Relaxed surfaces of Fe5Co6Si (Immm)

Miller indices refer to the conventional cell with roughly a = 4.0 Å, b = 5.7 Å, c = 12.0 Å. A slab's termination, or an adsorbate's site, needn't be the most stable one. Unless it was free, the lattice is the bulk crystal's, which may come from another functional.

A (001) slab (12 Co, 10 Fe and 2 Si atoms, net moment 47.3 μB), relaxed in RPBE with the first 12 atoms held:
24
Lattice="4.046 0 0 0 5.7237 0 0 0 24.2729" pbc="T T F"
Si 2.023 0 5.813
Fe 2.023 2.862 5.793
Co 0 1.371 5.909
Co 0 4.353 5.909
Co 2.023 1.432 7.84
Fe 0 2.862 7.797
Co 2.023 4.292 7.84
Fe 0 0 7.875
Fe 2.023 2.862 9.845
Fe 2.023 0 9.873
Co 0 1.443 9.882
Co 0 4.281 9.882
Fe 0 0 11.893
Co 2.023 1.448 11.878
Si 0 2.862 11.895
Co 2.023 4.275 11.878
Fe 2.023 0 13.921
Co 0 1.438 13.9
Fe 2.023 2.862 13.924
Co 0 4.286 13.9
Co 2.023 1.429 15.821
Co 2.023 4.295 15.821
Fe 0 0 15.954
Fe 0 2.862 15.977

A (001) slab with O added as an adsorbate (24 Co, 20 Fe, 1 O and 4 Si atoms, net moment 95.1 μB), relaxed in RPBE with the first 24 atoms held:
49
Lattice="4.046 5.7237 0 -4.046 5.7237 0 0 0 24.2729" pbc="T T F"
Fe -2.023 2.862 5.793
Fe 2.023 2.862 5.793
Si -2.023 5.724 5.813
Si 2.023 5.724 5.813
Co 0 1.371 5.909
Co 0 4.353 5.909
Co 0 7.094 5.909
Co 0 10.077 5.909
Fe 0 2.862 7.797
Co -2.023 4.292 7.84
Co 2.023 4.292 7.84
Co -2.023 7.156 7.84
Co 2.023 7.156 7.84
Fe 0 8.586 7.797
Fe 0 0 7.875
Fe 0 5.724 7.875
Fe -2.023 2.862 9.845
Fe 2.023 2.862 9.845
Co 0 1.443 9.882
Co 0 4.281 9.882
Fe -2.023 5.724 9.873
Fe 2.023 5.724 9.873
Co 0 7.166 9.882
Co 0 10.005 9.882
Si 0 2.864 11.895
Co -2.024 4.273 11.881
Co 2.024 4.273 11.881
Fe 0 5.721 11.891
Co -2.019 7.171 11.882
Co 2.019 7.171 11.882
Si 0 8.58 11.889
Fe 0 11.442 11.891
Co 0 1.435 13.877
Co 0 4.288 13.891
Fe -2.032 5.728 13.926
Fe 2.032 5.728 13.926
Co 0 7.154 13.908
Fe -2.031 8.573 13.928
Fe 2.031 8.573 13.928
Co 0 9.996 13.892
Co -2.024 4.288 15.799
Co 2.024 4.288 15.799
Fe 0 5.729 15.936
Co -2.024 7.147 15.877
Co 2.024 7.147 15.877
Fe 0 2.956 16.01
Fe 0 8.564 15.958
Fe 0 11.338 15.992
O 0 1.416 17.066

A (001) slab with O added as an adsorbate (24 Co, 20 Fe, 1 O and 4 Si atoms, net moment 94.9 μB), relaxed in RPBE with the first 24 atoms held:
49
Lattice="4.046 5.7237 0 -4.046 5.7237 0 0 0 24.2729" pbc="T T F"
Fe -2.023 2.862 5.793
Fe 2.023 2.862 5.793
Si -2.023 5.724 5.813
Si 2.023 5.724 5.813
Co 0 1.371 5.909
Co 0 4.353 5.909
Co 0 7.094 5.909
Co 0 10.077 5.909
Fe 0 2.862 7.797
Co -2.023 4.292 7.84
Co 2.023 4.292 7.84
Co -2.023 7.156 7.84
Co 2.023 7.156 7.84
Fe 0 8.586 7.797
Fe 0 0 7.875
Fe 0 5.724 7.875
Fe -2.023 2.862 9.845
Fe 2.023 2.862 9.845
Co 0 1.443 9.882
Co 0 4.281 9.882
Fe -2.023 5.724 9.873
Fe 2.023 5.724 9.873
Co 0 7.166 9.882
Co 0 10.005 9.882
Si -0.001 2.861 11.894
Co -2.02 4.276 11.877
Co 2.021 4.275 11.887
Fe 0 5.728 11.895
Fe 4.044 5.724 11.894
Co -2.024 7.178 11.88
Co 2.025 7.168 11.879
Si 0 8.586 11.899
Co -0.001 1.435 13.903
Fe 2.024 2.875 13.941
Co -0.002 4.289 13.898
Fe -2.031 5.729 13.91
Fe 2.026 5.715 13.938
Co 0 7.17 13.902
Fe 2.015 8.585 13.91
Co 0.002 10.012 13.898
Co -1.969 4.297 15.801
Co -2.045 7.126 15.805
Co 2.002 7.186 15.802
Co 1.944 4.297 15.886
Fe -0.006 5.739 15.934
Fe -0.018 0.04 16.034
Fe -0.007 2.855 15.957
Fe -0.02 8.555 16.052
O -0.584 10.028 17.095

A (001) slab (24 Co, 20 Fe and 4 Si atoms, net moment 94.9 μB), relaxed in RPBE with the first 24 atoms held:
48
Lattice="4.046 5.7237 0 -4.046 5.7237 0 0 0 24.2729" pbc="T T F"
Fe -2.023 2.862 5.793
Fe 2.023 2.862 5.793
Si -2.023 5.724 5.813
Si 2.023 5.724 5.813
Co 0 1.371 5.909
Co 0 4.353 5.909
Co 0 7.094 5.909
Co 0 10.077 5.909
Fe 0 2.862 7.797
Co -2.023 4.292 7.84
Co 2.023 4.292 7.84
Co -2.023 7.156 7.84
Co 2.023 7.156 7.84
Fe 0 8.586 7.797
Fe 0 0 7.875
Fe 0 5.724 7.875
Fe -2.023 2.862 9.845
Fe 2.023 2.862 9.845
Co 0 1.443 9.882
Co 0 4.281 9.882
Fe -2.023 5.724 9.873
Fe 2.023 5.724 9.873
Co 0 7.166 9.882
Co 0 10.005 9.882
Si 0.002 2.862 11.898
Co -2.021 4.274 11.881
Co 2.025 4.274 11.881
Fe -4.044 5.724 11.894
Fe 0.002 5.723 11.894
Co -2.021 7.172 11.881
Co 2.025 7.173 11.881
Si 0.002 8.585 11.898
Co 0.004 1.437 13.904
Fe -2.019 2.861 13.929
Co 0.004 4.286 13.904
Fe -2.019 5.724 13.927
Fe 2.027 5.723 13.925
Co 0.005 7.161 13.904
Fe -2.019 8.585 13.927
Co 0.005 10.01 13.904
Co -2.017 4.294 15.828
Co 2.032 4.293 15.825
Co -2.016 7.154 15.827
Co 2.031 7.151 15.827
Fe 0.007 2.862 15.981
Fe -4.039 5.722 15.96
Fe 0.007 5.722 15.96
Fe 0.007 8.586 15.981
